Relaxed structures from a DFT study of these cases:
- an O vacancy with added 2 H near the interface of amorphous HfO2 on amorphous InGa3Zn2O8
- an O vacancy near the interface of amorphous HfO2 on amorphous InGa3Zn2O8

They can include metastable forms and reference structures, such as a clean host or a free molecule. Learned potentials proposed many of the starting structures, and made any amorphous part.

A periodic cell (Ga30H2Hf40In10O159Zn20, charge +2), relaxed in r2SCAN:
261
Lattice="11 0 0 0 11 0 0 0 25.96" pbc="T T T"
Ga 0.867 4.853 0.189
O 0.627 1.333 0.362
Ga 1.817 9.357 0.536
O 4.522 5.74 0.716
O 4.289 10.985 0.652
O 0.546 8.047 0.814
O 10.273 5.834 0.949
O 3.454 8.456 0.899
Zn 4.766 1.887 0.969
In 9.737 2.428 1.071
O 7.693 9.961 1.322
Zn 7.277 0.846 1.716
O 1.832 5.502 1.681
O 7.184 5.857 1.697
Zn 7.083 7.963 1.766
In 9.786 9.813 1.818
O 1.037 10.362 1.926
Ga 1.403 1.286 2.113
O 6.216 2.609 2.127
Zn 5.711 4.568 2.052
Ga 4.503 9.763 2.081
O 3.157 2.016 2.167
Ga 0.511 6.773 2.27
O 9.038 7.781 2.314
O 0.594 3.023 2.376
In 3.469 6.757 2.434
O 9.337 0.856 2.464
O 8.904 3.712 2.536
Ga 8.905 5.596 2.499
Zn 2.626 3.83 2.684
O 5.233 8.062 2.841
O 5.772 0.042 2.991
O 1.713 7.846 3.167
O 4.245 4.88 3.359
O 3.347 10.15 3.471
Zn 7.551 2.866 3.59
O 10.592 5.79 3.559
Zn 4.057 0.999 3.677
Ga 1.509 9.657 3.716
Ga 0.166 4.059 3.876
O 10.313 9.621 3.99
O 1.174 0.74 4.061
O 8.178 6.028 4.266
In 10.084 0.78 4.485
In 9.059 7.928 4.464
Ga 6.741 10.609 4.47
O 1.899 4.247 4.57
Ga 5.451 7.837 4.685
O 7.097 8.843 4.696
O 3.489 6.877 4.855
O 8.027 0.908 4.955
O 10.228 2.943 5.011
O 6.632 3.505 5.105
Ga 3.477 5.023 5.139
O 3.701 1.927 5.266
Ga 7.223 5.154 5.514
O 1.639 9.332 5.595
O 5.896 6.389 5.697
O 5.887 0.167 6.014
In 1.922 1.197 6.002
Zn 5.077 2.865 6.142
Ga 2.76 8.009 6.082
O 4.576 8.648 6.349
O 9.718 7.873 6.451
O 10.811 0.291 6.554
Zn 0.004 9.292 6.631
Ga 7.456 1.047 6.765
Ga 10.448 3.331 6.778
O 4.086 4.497 6.829
Ga 4.747 10.323 7.138
O 7.948 5.147 7.246
O 1.067 2.614 7.298
O 10.545 5.087 7.277
O 3.055 0.002 7.42
Zn 5.651 7.195 7.376
O 6.3 2.265 7.569
O 9.089 2.253 7.563
Ga 9.169 6.53 7.564
O 2.039 7.39 7.668
O 8.304 10.687 7.818
Ga 9.929 0.567 8.196
Zn 0.992 5.802 8.173
O 7.386 7.553 8.293
In 7.691 3.553 8.62
Ga 4.208 4.638 8.743
O 0.38 9.786 8.66
O 5.764 10.278 8.675
O 4.552 6.622 8.866
Ga 7.458 9.344 8.851
Ga 2.187 10.325 8.897
Zn 1.754 2.64 9.013
Zn 5.409 1.552 9.17
O 3.757 2.865 9.168
O 10.192 6.853 9.19
Ga 2.855 7.365 9.391
O 6.04 4.593 9.584
O 2.372 5.445 9.562
O 3.438 9.149 9.591
O 1.923 0.771 9.962
O 9.867 0.905 10.035
Ga 10.746 8.632 9.995
O 7.138 2.035 10.068
In 6.325 6.614 10.127
O 8.949 9.148 10.194
O 8.898 4.075 10.395
O 6.472 8.749 10.533
Ga 9.557 5.782 10.585
O 1.359 7.805 10.572
Ga 4.883 9.872 10.621
O 1.092 3.161 10.743
O 4.796 0.694 10.756
Ga 8.291 0.985 11.013
H 8.192 6.535 11.034
Zn 0.467 0.42 11.118
In 3.274 1.985 11.226
Ga 1.824 4.817 11.354
Zn 7.168 3.471 11.476
O 3.498 4.02 11.706
O 10.962 5.381 11.681
Ga 7.913 8.999 11.745
O 5.142 6.644 11.834
O 0.116 9.585 11.878
In 10.251 3.159 12.043
O 7.617 10.736 12.222
Ga 1.286 8.085 12.437
O 4.628 9.392 12.382
O 8.312 2.132 12.498
Ga 4.706 5.047 12.525
O 10.935 1.279 12.769
O 2.13 6.332 12.817
O 2.76 0.929 12.94
O 6.253 4.154 12.928
H 9.82 7.684 13.01
O 7.783 7.831 13.12
Zn 5.739 8.004 13.149
O 1.224 3.701 13.342
O 10.688 7.477 13.384
Zn 10.41 10.443 13.485
Zn 3.547 10.249 13.623
O 9.658 4.289 13.772
Hf 0.304 5.489 13.876
O 2.162 8.643 14.03
Hf 7.35 0.878 14.107
Hf 1.469 1.885 14.128
O 4.348 5.257 14.384
O 5.64 2.077 14.69
Zn 8.396 6.798 14.731
Hf 3.225 6.954 14.732
O 8.911 10.732 14.673
O 5.004 7.944 14.925
Hf 5.851 4.073 15.012
O 0.584 10.954 15.079
O 6.118 10.657 15.257
O 8.336 2.165 15.356
O 7.456 5.168 15.447
O 1.693 5.699 15.373
O 2.874 2.378 15.533
O 3.349 10.561 15.524
O 0.081 2.41 15.602
O 10.116 5.935 15.588
Hf 9.316 3.974 15.842
Hf 9.871 0.873 16.097
Hf 4.57 1.039 16.129
O 7.902 7.949 16.157
Hf 1.586 9.519 16.166
Hf 6.139 8.932 16.473
O 2.727 7.731 16.586
O 0.018 8.155 16.682
O 5.514 4.002 16.984
O 0.019 4.182 17.119
Hf 0.73 6.281 17.109
Hf 1.82 3.063 17.181
O 5.464 7.224 17.547
O 10.143 10.429 17.479
O 5.934 1.241 17.598
O 8.463 4.344 17.631
Hf 9.149 8.543 17.721
Hf 6.861 5.688 17.825
O 9.49 1.9 17.855
O 3.511 1.97 17.907
O 7.507 9.766 17.882
O 2.163 10.154 17.88
O 2.242 4.882 18.023
O 4.94 9.755 17.964
O 1.026 1.78 18.479
Hf 3.683 8.114 18.464
O 8.251 6.908 18.664
Hf 5.298 2.897 18.791
Hf 10.039 3.704 18.926
O 10.754 5.821 18.901
O 1.654 7.547 18.956
Hf 10.078 0.47 19.237
Hf 6.418 10.992 19.238
Hf 2.686 0.547 19.329
O 6.068 4.838 19.402
O 10.143 8.495 19.521
O 3.834 6.518 19.711
O 6.928 2.141 19.777
Hf 1.784 5.662 19.939
O 4.638 0.97 19.987
O 3.233 9.469 20.091
O 8.378 10.852 20.118
O 8.809 4.584 20.222
O 0.775 10.841 20.167
O 0.73 3.925 20.282
O 9.857 2.136 20.445
O 4.22 3.478 20.429
Hf 9.469 6.551 20.443
Hf 0.966 8.821 20.524
O 6.149 9.788 20.935
O 2.361 1.671 21.103
Hf 4.742 5.354 21.204
Hf 7.621 3.279 21.299
O 0.419 6.831 21.255
O 8.059 7.724 21.303
Hf 0.549 2.328 21.544
O 2.651 5.599 21.755
Hf 8.117 9.664 21.81
Hf 4.369 9.072 21.867
O 10.292 9.499 21.924
Hf 4.215 2.042 22
O 6.645 4.923 21.975
O 5.309 7.212 22.021
O 2.288 8.458 22.146
O 9.154 5.733 22.436
O 6.235 2.159 22.488
O 4.212 10.99 22.506
O 8.713 2.841 22.936
O 4.251 3.997 22.899
Hf 7.253 6.7 22.937
O 0.478 3.515 23.121
Hf 1.632 6.782 23.087
O 0.44 0.958 23.212
O 7.237 8.721 23.493
O 8.688 10.786 23.49
Hf 10.678 10.172 23.746
Hf 9.644 4.423 23.887
O 3.17 1.739 24.01
O 0.317 8.214 23.959
O 4.29 8.945 24.003
Hf 7.108 2.204 24.402
O 3.11 6.377 24.398
O 0.319 5.806 24.518
O 5.805 5.976 24.452
Hf 3.923 10.883 24.548
O 6.068 0.32 24.668
Hf 1.268 2.201 24.659
O 8.504 6.532 24.709
Hf 4.144 4.492 24.793
O 1.918 10.299 24.936
O 8.031 3.921 25.073
Hf 7.503 9.98 25.152
Hf 4.646 7.471 25.339
O 5.424 3.007 25.394
Hf 10.191 7.371 25.399
O 10.674 3.504 25.516
O 2.333 3.834 25.475
O 9.608 9.424 25.51
Zn 7.196 5.484 25.798
O 8.203 1.266 25.878
O 6.301 8.395 25.95

A periodic cell (Ga30H2Hf40In10O159Zn20, charge +2), relaxed in r2SCAN:
261
Lattice="11 0 0 0 11 0 0 0 25.96" pbc="T T T"
Ga 0.849 4.913 0.162
O 0.601 1.418 0.468
Ga 1.81 9.382 0.555
O 4.372 10.941 0.648
O 4.521 5.741 0.748
Zn 4.83 1.847 0.922
O 0.502 8.104 0.853
O 3.432 8.452 0.914
O 10.268 5.863 0.956
In 9.699 2.426 1.057
O 7.704 9.947 1.335
O 1.826 5.596 1.637
O 7.198 5.837 1.71
Zn 7.298 0.828 1.763
Zn 7.101 7.948 1.767
In 9.789 9.806 1.851
O 1.028 10.382 1.947
Zn 5.705 4.555 2.009
O 3.194 1.962 2.08
O 6.209 2.605 2.144
Ga 4.533 9.76 2.1
Ga 1.414 1.307 2.179
Zn 2.671 3.841 2.259
Ga 0.481 6.81 2.291
In 3.469 6.788 2.433
O 9.05 7.772 2.352
O 9.347 0.861 2.49
O 8.906 3.685 2.524
Ga 8.924 5.563 2.524
O 0.806 3.129 2.564
O 5.279 8.072 2.825
O 5.799 0.041 3.018
O 1.69 7.858 3.223
O 4.126 4.734 3.278
O 3.353 10.185 3.463
Zn 4.108 1.047 3.642
Zn 7.523 2.925 3.6
O 10.608 5.776 3.575
Ga 1.511 9.687 3.717
O 10.292 9.622 4.04
O 1.154 0.731 4.074
Ga 0.318 4.129 4.054
O 8.175 5.998 4.285
In 10.054 0.779 4.524
In 9.054 7.9 4.496
Ga 6.719 10.582 4.519
O 3.629 6.847 4.689
Ga 5.497 7.78 4.682
O 7.104 8.819 4.739
O 8.009 0.862 5.025
O 10.283 2.931 5.045
O 6.644 3.523 5.148
O 1.774 4.624 5.146
Ga 3.598 4.961 5.065
O 3.663 2.069 5.161
Ga 7.29 5.153 5.612
O 1.661 9.346 5.591
O 5.892 6.322 5.734
Ga 2.751 7.94 5.883
O 5.799 0.164 6.018
In 1.955 1.198 5.963
Zn 5.089 2.807 6.169
O 4.536 8.612 6.285
O 9.777 7.77 6.452
O 10.789 0.267 6.588
Zn 10.984 9.259 6.567
Ga 7.405 0.984 6.82
Ga 10.416 3.191 6.85
O 4.008 4.438 6.846
Zn 1.643 5.081 7.122
Ga 4.667 10.257 7.134
O 1.151 2.623 7.269
O 8.094 5.135 7.301
O 2.041 7.062 7.32
O 3.005 0.043 7.393
O 10.729 4.915 7.358
Zn 5.508 7.161 7.391
Ga 9.545 6.324 7.545
O 6.289 2.238 7.604
O 9.071 2.166 7.639
O 8.23 10.606 7.849
Ga 9.874 0.42 8.243
O 7.097 7.593 8.414
In 7.673 3.524 8.664
O 0.261 9.706 8.658
O 5.678 10.329 8.669
Ga 4.198 4.516 8.794
Ga 2.08 10.233 8.79
O 4.441 6.505 8.869
Ga 7.319 9.335 8.939
Zn 1.788 2.389 9
Ga 2.658 7.151 9.091
Zn 5.426 1.369 9.235
O 3.791 2.694 9.209
O 3.378 8.999 9.202
O 2.323 5.178 9.257
O 9.998 6.867 9.28
O 6.014 4.556 9.589
O 1.938 0.591 10.001
Ga 10.667 8.521 10.032
O 9.82 0.783 10.077
O 7.097 1.984 10.105
In 6.218 6.614 10.131
O 8.812 9.126 10.294
O 1.395 7.698 10.398
O 8.858 4.035 10.454
O 0.926 2.968 10.643
Ga 4.547 9.716 10.56
Ga 9.478 5.755 10.662
O 6.212 8.793 10.689
O 4.77 0.504 10.874
Ga 1.647 4.647 10.941
Zn 0.429 0.325 11.126
Ga 8.255 0.951 11.06
H 8.097 6.458 11.167
In 3.31 1.898 11.258
Zn 7.132 3.465 11.503
O 3.302 4.022 11.598
O 0.04 5.39 11.603
O 4.992 6.604 11.808
Ga 7.732 9.013 11.813
O 0.208 9.371 11.899
In 10.24 3.093 12.099
O 3.542 9.154 12.073
Ga 1.874 8.253 12.186
O 7.538 10.761 12.295
O 8.308 2.135 12.522
Ga 4.472 5.022 12.513
H 10.285 7.9 12.737
O 10.957 1.168 12.782
O 6.039 4.104 12.843
O 2.151 6.524 12.928
O 2.837 0.969 13.025
Zn 5.649 7.682 13.229
O 7.532 7.876 13.175
O 1.172 3.665 13.309
O 10.264 7.325 13.509
Zn 10.512 10.324 13.544
O 9.677 4.328 13.729
Zn 3.422 10.193 13.715
Hf 0.359 5.549 13.8
Hf 7.377 0.877 14.146
Hf 1.465 1.901 14.141
O 2.001 8.693 14.25
O 4.36 5.361 14.378
Zn 8.592 6.969 14.621
O 5.686 2.116 14.691
O 8.96 10.718 14.687
Hf 3.138 7.007 14.798
O 4.88 8.128 14.871
Hf 5.868 4.129 14.962
O 0.609 10.991 15.123
O 6.118 10.682 15.263
O 8.379 2.171 15.369
O 7.489 5.188 15.365
O 1.714 5.627 15.374
O 2.878 2.429 15.53
O 0.079 2.436 15.606
O 10.205 5.906 15.606
O 3.359 10.603 15.593
Hf 9.335 4.019 15.792
Hf 9.892 0.888 16.114
Hf 4.575 1.101 16.106
O 7.897 7.898 16.169
Hf 1.515 9.521 16.226
Hf 6.164 8.951 16.465
O 2.654 7.704 16.67
O 10.986 8.13 16.711
O 5.528 4.024 16.942
Hf 0.723 6.245 17.087
Hf 1.829 3.078 17.186
O 0.021 4.158 17.161
O 5.444 7.231 17.459
O 10.246 10.421 17.483
O 5.932 1.256 17.596
O 8.471 4.364 17.603
Hf 9.158 8.545 17.725
Hf 6.876 5.719 17.762
O 7.557 9.824 17.827
O 9.484 1.872 17.892
O 3.526 2.001 17.909
O 2.248 10.106 17.936
O 2.24 4.892 18.048
O 5.017 9.729 18.028
O 1.052 1.762 18.47
Hf 3.674 8.155 18.475
O 8.244 6.929 18.676
Hf 5.317 2.935 18.763
Hf 10.019 3.697 18.921
O 10.756 5.84 18.911
O 1.653 7.583 19.035
Hf 6.415 0.003 19.222
Hf 10.082 0.451 19.254
Hf 2.693 0.56 19.328
O 6.067 4.882 19.353
O 10.13 8.524 19.542
O 3.849 6.545 19.697
O 6.934 2.175 19.77
Hf 1.771 5.682 19.94
O 4.646 0.988 19.996
O 3.26 9.489 20.137
O 8.365 10.855 20.121
O 8.803 4.595 20.22
O 0.791 10.854 20.191
O 0.713 3.939 20.303
O 4.243 3.498 20.416
Hf 9.463 6.562 20.441
O 9.872 2.127 20.459
Hf 0.966 8.836 20.547
O 6.148 9.806 20.947
O 2.364 1.691 21.122
Hf 4.747 5.381 21.166
Hf 7.625 3.294 21.296
O 0.399 6.845 21.291
O 8.057 7.733 21.321
Hf 0.557 2.348 21.561
O 2.66 5.63 21.748
Hf 8.095 9.678 21.815
Hf 4.378 9.093 21.877
O 10.272 9.52 21.943
Hf 4.227 2.057 21.979
O 6.637 4.939 21.958
O 5.304 7.223 22.039
O 2.287 8.482 22.173
O 9.137 5.728 22.446
O 4.215 0.013 22.526
O 6.245 2.177 22.491
O 8.731 2.843 22.933
O 4.24 4.003 22.886
Hf 7.242 6.708 22.939
Hf 1.638 6.806 23.083
O 0.51 3.521 23.164
O 0.426 0.98 23.261
O 7.214 8.734 23.5
O 8.657 10.813 23.499
Hf 10.646 10.195 23.751
Hf 9.656 4.424 23.878
O 0.341 8.255 23.995
O 4.265 8.957 24.03
O 3.175 1.774 24.052
Hf 7.131 2.202 24.388
O 3.104 6.362 24.414
O 0.307 5.836 24.509
O 5.794 5.964 24.471
Hf 3.931 10.903 24.558
O 6.074 0.342 24.662
Hf 1.276 2.2 24.706
O 8.492 6.569 24.718
Hf 4.149 4.486 24.769
O 1.918 10.386 24.997
O 8.049 3.926 25.07
Hf 7.487 9.978 25.162
Hf 4.636 7.474 25.346
O 5.452 3.024 25.39
Hf 10.181 7.4 25.401
O 10.677 3.533 25.542
O 9.584 9.439 25.504
O 2.346 3.842 25.569
Zn 7.213 5.49 25.8
O 8.194 1.269 25.903
O 6.299 8.384 25.956

A periodic cell (Ga30H2Hf40In10O159Zn20), relaxed in r2SCAN:
261
Lattice="11 0 0 0 11 0 0 0 25.96" pbc="T T T"
O 6.278 8.389 0.004
Ga 0.861 4.845 0.18
O 0.628 1.333 0.385
Ga 1.808 9.356 0.551
O 4.513 5.736 0.727
O 4.294 10.977 0.666
O 0.508 8.071 0.831
O 10.268 5.833 0.947
O 3.441 8.448 0.91
Zn 4.768 1.881 0.976
In 9.742 2.421 1.09
O 7.691 9.958 1.317
Zn 7.28 0.842 1.718
O 1.828 5.503 1.669
O 7.178 5.851 1.699
Zn 7.076 7.961 1.778
In 9.783 9.802 1.825
O 1.042 10.363 1.943
Ga 1.406 1.284 2.136
O 6.219 2.603 2.131
Zn 5.711 4.561 2.061
Ga 4.504 9.76 2.095
O 3.16 2.016 2.177
Ga 0.507 6.768 2.266
O 9.023 7.775 2.33
O 0.594 3.021 2.396
O 9.338 0.848 2.481
O 8.896 3.711 2.538
Ga 8.898 5.596 2.51
In 3.47 6.752 2.453
Zn 2.625 3.833 2.69
O 5.235 8.065 2.852
O 5.776 0.043 3.007
O 1.712 7.84 3.161
O 4.247 4.879 3.362
O 3.345 10.151 3.479
Zn 7.554 2.86 3.606
O 10.591 5.787 3.557
Zn 4.06 0.999 3.698
Ga 1.505 9.647 3.733
Ga 0.17 4.061 3.899
O 10.317 9.617 3.985
O 1.179 0.739 4.077
O 8.175 6.025 4.269
In 10.093 0.775 4.513
In 9.064 7.924 4.486
Ga 6.748 10.623 4.492
O 1.908 4.27 4.562
Ga 5.454 7.848 4.705
O 7.106 8.855 4.691
O 3.5 6.88 4.858
O 8.037 0.922 4.973
O 10.229 2.95 5.03
O 6.609 3.523 5.089
Ga 3.49 5.025 5.155
O 3.701 1.942 5.273
Ga 7.227 5.155 5.532
O 1.634 9.306 5.599
O 5.924 6.414 5.721
O 5.898 0.181 6.031
In 1.933 1.183 6.029
Ga 2.774 8.001 6.11
Zn 5.086 2.859 6.175
O 4.589 8.654 6.343
O 9.729 7.867 6.46
O 10.825 0.292 6.57
Zn 0.025 9.276 6.689
Ga 7.484 1.041 6.802
Ga 10.459 3.348 6.804
O 4.117 4.508 6.827
O 7.97 5.139 7.243
Ga 4.776 10.314 7.167
O 1.09 2.632 7.286
O 10.563 5.101 7.288
Zn 5.698 7.218 7.409
O 3.074 10.979 7.408
O 6.338 2.277 7.579
O 9.115 2.26 7.596
Ga 9.163 6.545 7.608
O 2.053 7.38 7.68
O 8.333 10.69 7.84
Ga 9.953 0.565 8.239
Zn 0.955 5.842 8.275
O 7.431 7.557 8.317
In 7.71 3.579 8.664
O 0.408 9.786 8.659
O 5.81 10.248 8.674
Ga 4.238 4.671 8.762
O 4.581 6.656 8.873
Ga 7.519 9.34 8.936
Ga 2.211 10.331 8.913
Zn 1.804 2.694 8.993
O 3.809 2.878 9.138
Zn 5.437 1.575 9.181
O 10.193 6.847 9.211
Ga 2.877 7.356 9.415
O 2.429 5.391 9.546
O 6.064 4.648 9.584
O 3.45 9.147 9.579
O 1.929 0.818 9.899
O 9.861 0.927 10.078
O 7.13 2.088 10.113
Ga 10.814 8.681 10.073
In 6.356 6.664 10.194
O 8.994 9.19 10.218
O 8.901 4.109 10.424
O 1.358 7.633 10.547
O 6.533 8.782 10.585
Ga 4.918 9.849 10.629
O 4.774 0.667 10.7
Ga 9.573 5.823 10.653
O 1.161 3.136 10.755
Ga 8.258 0.993 11.045
Zn 0.516 0.493 11.131
H 8.213 6.557 11.1
In 3.289 1.979 11.196
Ga 1.873 4.815 11.377
Zn 7.255 3.521 11.555
O 3.54 3.988 11.713
O 10.991 5.292 11.674
O 0.455 9.624 11.714
O 5.047 6.627 11.793
Ga 8.041 9.103 11.907
In 10.312 3.144 12.066
O 7.374 10.847 12.225
O 4.497 9.326 12.337
O 8.395 2.144 12.515
Ga 4.735 5.031 12.528
Ga 1.235 8.021 12.451
O 10.989 1.266 12.83
O 2.156 6.291 12.814
H 9.381 9.34 12.806
O 2.837 0.943 12.932
O 6.272 4.148 12.995
O 7.545 7.785 13.079
Zn 5.652 8.002 13.13
O 10.658 7.385 13.337
O 1.253 3.682 13.361
Zn 10.407 10.398 13.432
Zn 3.486 10.213 13.602
O 9.688 4.263 13.805
Hf 0.278 5.527 13.869
Hf 7.358 0.914 14.12
Hf 1.573 1.905 14.129
O 2.139 8.605 14.062
O 4.311 5.256 14.37
Zn 8.93 7.478 14.427
O 5.683 2.08 14.747
Hf 3.195 6.939 14.727
O 8.819 10.796 14.777
O 4.94 7.961 14.942
O 0.473 10.778 15.034
Hf 5.749 4.068 15.073
O 6.067 10.652 15.257
O 8.435 2.261 15.353
O 1.675 5.684 15.377
O 3.023 2.47 15.513
O 3.258 10.621 15.489
O 7.307 5.166 15.625
O 10.087 6.021 15.599
O 0.414 2.168 15.787
Hf 9.111 4.181 15.806
O 7.994 8.053 16.028
Hf 9.888 0.895 16.107
Hf 4.565 1.008 16.127
Hf 1.563 9.486 16.133
Hf 6.161 8.904 16.404
O 2.715 7.702 16.606
O 0.01 8.149 16.71
O 5.398 3.984 17.049
O 10.936 4.146 17.033
Hf 0.682 6.241 17.076
Hf 1.808 3.012 17.156
O 5.489 7.218 17.538
O 10.075 10.423 17.497
O 5.931 1.23 17.615
O 8.42 4.295 17.725
Hf 9.128 8.529 17.701
Hf 6.824 5.638 17.825
O 3.473 1.896 17.901
O 9.486 1.859 17.898
O 4.909 9.749 17.897
O 7.46 9.698 17.914
O 2.115 10.154 17.875
O 2.17 4.847 18.016
Hf 3.686 8.1 18.433
O 1.015 1.831 18.59
O 8.239 6.879 18.625
Hf 5.259 2.856 18.811
Hf 10.04 3.668 18.892
O 10.745 5.786 18.895
O 1.653 7.534 18.979
Hf 6.388 10.955 19.215
Hf 10.048 0.441 19.256
Hf 2.649 0.523 19.322
O 6.06 4.781 19.445
O 10.128 8.463 19.524
O 3.838 6.476 19.674
O 6.899 2.11 19.798
Hf 1.772 5.641 19.918
O 4.61 0.947 19.994
O 3.237 9.442 20.081
O 8.339 10.826 20.122
O 0.754 10.809 20.182
O 0.705 3.934 20.335
O 8.837 4.556 20.253
O 4.16 3.455 20.433
Hf 9.457 6.527 20.424
O 9.827 2.11 20.468
Hf 0.953 8.789 20.5
O 6.118 9.753 20.924
O 2.345 1.621 21.143
Hf 4.735 5.333 21.183
Hf 7.616 3.263 21.279
O 0.396 6.812 21.259
O 8.033 7.693 21.296
Hf 0.539 2.314 21.526
O 2.649 5.605 21.743
Hf 8.082 9.636 21.8
Hf 4.351 9.052 21.86
O 10.243 9.476 21.925
Hf 4.199 2.017 21.997
O 6.634 4.905 21.987
O 5.284 7.189 22.016
O 2.271 8.451 22.144
O 6.22 2.147 22.5
O 9.139 5.732 22.466
O 4.214 10.968 22.519
O 8.699 2.818 22.936
O 4.232 3.979 22.899
Hf 7.235 6.68 22.938
O 0.47 3.483 23.131
Hf 1.622 6.773 23.071
O 0.413 0.938 23.229
O 7.19 8.711 23.484
O 8.649 10.772 23.485
Hf 10.638 10.158 23.731
Hf 9.649 4.389 23.867
O 3.164 1.719 24.022
O 0.315 8.212 23.963
O 4.269 8.926 24.011
Hf 7.104 2.202 24.398
O 3.091 6.363 24.403
O 0.306 5.796 24.511
O 5.785 5.965 24.458
Hf 3.921 10.865 24.556
O 6.064 0.314 24.685
Hf 1.262 2.174 24.663
O 8.466 6.589 24.731
Hf 4.134 4.48 24.784
O 8.018 3.938 25.047
O 1.925 10.301 24.959
Hf 7.485 9.956 25.147
Hf 4.625 7.457 25.348
O 5.418 3.003 25.399
Hf 10.182 7.362 25.393
O 10.664 3.495 25.524
O 2.323 3.82 25.471
O 9.589 9.419 25.501
Zn 7.192 5.49 25.798
O 8.205 1.283 25.886
